Relaxed structures from a DFT study of a single Cu adatom on W(110) with Ag in a quarter of its top layer

They can include metastable forms and reference structures, such as a clean host or a free molecule. Learned potentials proposed many of the starting structures, and made any amorphous part.

A clean slab (Ag4W60), relaxed in r2SCAN+rVV10 with the first 32 atoms held:
64
Lattice="10.9521 0 0 -3.6507 10.3257 0 0 0 22.2" pbc="T T F"
W 0 0 2
W 2.738 0 2
W 5.476 0 2
W 8.214 0 2
W -0.913 2.581 2
W 1.825 2.581 2
W 4.563 2.581 2
W 7.301 2.581 2
W -1.825 5.163 2
W 0.913 5.163 2
W 3.651 5.163 2
W 6.389 5.163 2
W -2.738 7.744 2
W 0 7.744 2
W 2.738 7.744 2
W 5.476 7.744 2
W 0.913 1.291 4.236
W 3.651 1.291 4.236
W 6.389 1.291 4.236
W 9.127 1.291 4.236
W 0 3.872 4.236
W 2.738 3.872 4.236
W 5.476 3.872 4.236
W 8.214 3.872 4.236
W -0.913 6.454 4.236
W 1.825 6.454 4.236
W 4.563 6.454 4.236
W 7.301 6.454 4.236
W -1.825 9.035 4.236
W 0.913 9.035 4.236
W 3.651 9.035 4.236
W 6.389 9.035 4.236
W 2.704 0.024 6.477
W 8.18 0.024 6.477
W -0.878 2.557 6.477
W 1.831 2.589 6.481
W 4.598 2.557 6.477
W 7.307 2.589 6.481
W 0.878 5.187 6.477
W 3.645 5.155 6.481
W 6.354 5.187 6.477
W 9.121 5.155 6.481
W -2.704 7.72 6.477
W 2.772 7.72 6.477
W 0.005 7.752 6.481
W 5.481 7.752 6.481
W 1.82 10.318 6.481
W 7.296 10.318 6.481
W 3.651 1.291 8.558
W 9.127 1.291 8.558
W 0 3.872 8.558
W 2.738 3.872 8.612
W 5.476 3.872 8.558
W 8.214 3.872 8.612
W 1.825 6.454 8.558
W 7.301 6.454 8.558
W -1.825 9.035 8.558
W 0.913 9.035 8.612
W 3.651 9.035 8.558
W 6.389 9.035 8.612
Ag 0.913 1.291 9.065
Ag 6.389 1.291 9.065
Ag -0.913 6.454 9.065
Ag 4.563 6.454 9.065

A clean slab (Ag4W60), relaxed in PBEsol with the first 32 atoms held:
64
Lattice="10.9275 0 0 -3.6425 10.3025 0 0 0 22.1501" pbc="T T F"
W 0 0 1.995
W 2.732 0 1.995
W 5.464 0 1.995
W 8.196 0 1.995
W -0.911 2.576 1.995
W 1.821 2.576 1.995
W 4.553 2.576 1.995
W 7.285 2.576 1.995
W -1.821 5.151 1.995
W 0.911 5.151 1.995
W 3.642 5.151 1.995
W 6.374 5.151 1.995
W -2.732 7.727 1.995
W 0 7.727 1.995
W 2.732 7.727 1.995
W 5.464 7.727 1.995
W 0.911 1.288 4.226
W 3.643 1.288 4.226
W 6.374 1.288 4.226
W 9.106 1.288 4.226
W 0 3.863 4.226
W 2.732 3.863 4.226
W 5.464 3.863 4.226
W 8.196 3.863 4.226
W -0.911 6.439 4.226
W 1.821 6.439 4.226
W 4.553 6.439 4.226
W 7.285 6.439 4.226
W -1.821 9.015 4.226
W 0.911 9.015 4.226
W 3.643 9.015 4.226
W 6.374 9.015 4.226
W 2.7 0.022 6.456
W 8.164 0.022 6.456
W -0.879 2.553 6.456
W 1.825 2.581 6.465
W 4.585 2.553 6.456
W 7.289 2.581 6.465
W 3.638 5.146 6.465
W 9.102 5.146 6.465
W 0.879 5.174 6.456
W 6.343 5.174 6.456
W -2.7 7.705 6.456
W 0.004 7.733 6.465
W 2.763 7.705 6.456
W 5.468 7.733 6.465
W 1.817 10.297 6.465
W 7.281 10.297 6.465
W 3.643 1.288 8.533
W 9.106 1.288 8.533
W 0 3.863 8.533
W 5.464 3.863 8.533
W 1.821 6.439 8.533
W 7.285 6.439 8.533
W -1.821 9.015 8.533
W 3.643 9.015 8.533
W 2.732 3.863 8.591
W 8.196 3.863 8.591
W 0.911 9.015 8.591
W 6.374 9.015 8.591
Ag 0.911 1.288 9.035
Ag 6.374 1.288 9.035
Ag -0.911 6.439 9.035
Ag 4.553 6.439 9.035

A clean slab (Ag4W60), relaxed in RPBE with the first 32 atoms held:
64
Lattice="11.0765 0 0 -3.6922 10.443 0 0 0 22.4522" pbc="T T F"
W 0 0 2.023
W 2.769 0 2.023
W 5.538 0 2.023
W 8.307 0 2.023
W -0.923 2.611 2.023
W 1.846 2.611 2.023
W 4.615 2.611 2.023
W 7.384 2.611 2.023
W -1.846 5.222 2.023
W 0.923 5.222 2.023
W 3.692 5.222 2.023
W 6.461 5.222 2.023
W -2.769 7.832 2.023
W 0 7.832 2.023
W 2.769 7.832 2.023
W 5.538 7.832 2.023
W 0.923 1.305 4.284
W 3.692 1.305 4.284
W 6.461 1.305 4.284
W 9.23 1.305 4.284
W 0 3.916 4.284
W 2.769 3.916 4.284
W 5.538 3.916 4.284
W 8.307 3.916 4.284
W -0.923 6.527 4.284
W 1.846 6.527 4.284
W 4.615 6.527 4.284
W 7.384 6.527 4.284
W -1.846 9.138 4.284
W 0.923 9.138 4.284
W 3.692 9.138 4.284
W 6.461 9.138 4.284
W 2.736 0.024 6.546
W 8.274 0.024 6.546
W -0.889 2.587 6.546
W 4.649 2.587 6.546
W 0.889 5.245 6.546
W 6.428 5.245 6.546
W -2.736 7.809 6.546
W 2.803 7.809 6.546
W 1.85 2.617 6.556
W 7.389 2.617 6.556
W 3.688 5.215 6.556
W 9.226 5.215 6.556
W 0.004 7.838 6.556
W 5.543 7.838 6.556
W 1.842 10.437 6.556
W 7.38 10.437 6.556
W 3.692 1.305 8.646
W 9.23 1.305 8.646
W 0 3.916 8.646
W 5.538 3.916 8.646
W 1.846 6.527 8.646
W 7.384 6.527 8.646
W -1.846 9.138 8.646
W 3.692 9.138 8.646
W 2.769 3.916 8.705
W 8.307 3.916 8.705
W 0.923 9.138 8.705
W 6.461 9.138 8.705
Ag 0.923 1.305 9.283
Ag 6.461 1.305 9.283
Ag -0.923 6.527 9.283
Ag 4.615 6.527 9.283
